Relaxed surfaces of WTiO4 (P21/c)

Miller indices refer to the conventional cell with roughly a = 5.5 Å, b = 4.7 Å, c = 9.8 Å, beta = 92.5°. A slab's termination, or an adsorbate's site, needn't be the most stable one. Unless it was free, the lattice is the bulk crystal's, which may come from another functional.

A (111) slab (64 O, 16 Ti and 16 W atoms), relaxed in r2SCAN:
96
Lattice="7.2592 0 0 2.6278 10.6193 0 0 0 27.8075" pbc="T T F"
O 4.325 6.693 7.223
O 5.584 4.11 7.439
O 6.653 1.347 7.461
O 3.162 9.24 7.519
Ti 6.207 2.82 8.457
Ti 9.741 10.561 8.485
O 4.311 1.864 8.633
O 0.857 3.434 8.59
O 1.777 0.808 8.658
O 3.166 4.44 8.699
W 4.882 5.535 8.682
O 6.798 6.158 8.708
W 3.813 7.801 8.723
O 7.865 9.843 8.71
O 1.883 7.258 8.774
O 5.548 8.855 8.84
Ti 1.386 5.369 8.905
W 2.553 2.57 9.12
W 3.537 0.12 9.194
Ti 7.338 7.977 9.189
O 5.561 4.032 10.019
O 6.723 1.278 10.141
O 3.155 9.299 10.163
O 4.323 6.633 10.295
O 1.332 5.336 10.708
O 2.507 2.721 10.916
O 3.605 0.02 10.968
O 7.363 7.927 11.001
Ti 5.551 3.979 11.901
W 6.775 1.175 11.991
W 3.099 9.475 12.049
O 4.945 2.102 12.118
O 7.39 3.161 12.085
O 3.731 4.716 12.122
O 1.419 0.622 12.205
O 6.148 5.86 12.173
Ti 4.29 6.618 12.169
O 2.489 7.506 12.232
O 8.461 10.041 12.224
W 1.807 4.203 12.3
W 8.046 6.439 12.322
O 4.918 8.541 12.259
Ti 3.181 1.416 12.53
Ti 6.731 9.137 12.54
O 2.504 2.78 13.592
O 3.649 0.012 13.664
O 7.377 7.815 13.691
O 8.538 5.291 13.839
O 5.536 3.988 13.969
O 6.697 1.464 14.116
O 3.166 9.268 14.143
O 4.31 6.5 14.215
Ti 0.084 0.142 15.267
Ti 3.634 7.863 15.278
O 1.897 0.738 15.548
W 6.028 2.84 15.486
W 5.008 5.077 15.507
O 4.326 1.773 15.575
Ti 2.525 2.661 15.638
O 7.926 3.419 15.634
O 5.396 8.658 15.603
O 8.241 9.858 15.584
O 3.084 4.563 15.686
O 6.684 6.118 15.723
O 1.869 7.177 15.69
W 7.299 8.105 15.817
W 6.343 10.423 15.759
Ti 8.523 5.3 15.906
O 6.711 1.352 16.807
O 3.21 9.26 16.84
O 4.308 6.558 16.891
O 5.483 3.943 17.1
O 2.492 2.646 17.513
O 6.288 10.599 17.645
O 7.351 8.001 17.666
O 8.513 5.247 17.789
Ti 6.736 1.303 18.618
W 3.278 9.16 18.614
W 4.261 6.71 18.688
Ti 5.429 3.91 18.902
O 1.267 0.425 18.968
O 4.932 2.021 19.034
W 3.002 1.478 19.085
O 7.276 3.121 19.099
W 1.933 3.744 19.125
O 3.649 4.839 19.108
O 5.037 8.472 19.15
O 8.837 10.056 19.097
O 5.958 5.845 19.217
O 2.504 7.415 19.175
Ti 6.961 9.338 19.322
Ti 7.867 6.459 19.35
O 3.653 0.039 20.289
O 7.421 7.933 20.346
O 8.49 5.169 20.368
O 2.489 2.587 20.585

A (100) slab (32 O, 8 Ti and 8 W atoms), relaxed in r2SCAN:
48
Lattice="4.7225 0 0 0 9.8678 0 0 0 24.6027" pbc="T T F"
O 1.738 2.68 7.332
O 0.623 7.614 7.332
O 3.444 4.586 7.481
O 3.64 9.52 7.481
Ti 2.552 1.165 7.76
Ti 4.531 6.099 7.76
O 1.242 0.355 8.698
O 1.119 5.289 8.698
W 2.464 3.83 8.917
W 4.62 8.764 8.917
O 3.583 2.064 9.01
O 3.501 6.998 9.01
O 1.151 2.765 10.048
O 1.21 7.699 10.048
W 0.125 1.026 10.249
W 2.237 5.959 10.249
O 3.607 4.475 10.384
O 3.476 9.409 10.384
Ti 0.371 3.78 11.522
Ti 1.991 8.714 11.522
O 1.444 0.666 11.601
O 0.918 5.6 11.601
O 3.936 2.057 11.726
O 3.148 6.991 11.726
O 1.575 3.204 12.877
O 0.787 8.138 12.877
O 3.805 4.595 13.002
O 3.279 9.529 13.002
Ti 2.732 1.481 13.081
Ti 4.352 6.415 13.081
O 1.246 0.785 14.218
O 1.115 5.719 14.218
W 2.486 4.235 14.353
W 4.598 9.169 14.353
O 3.512 2.496 14.555
O 3.571 7.43 14.555
O 1.222 3.197 15.592
O 1.14 8.131 15.592
W 0.103 1.431 15.686
W 2.259 6.364 15.686
O 3.603 4.906 15.905
O 3.48 9.84 15.905
Ti 0.191 4.096 16.842
Ti 2.17 9.029 16.842
O 1.082 0.675 17.122
O 1.279 5.609 17.122
O 4.1 2.58 17.27
O 2.984 7.514 17.27
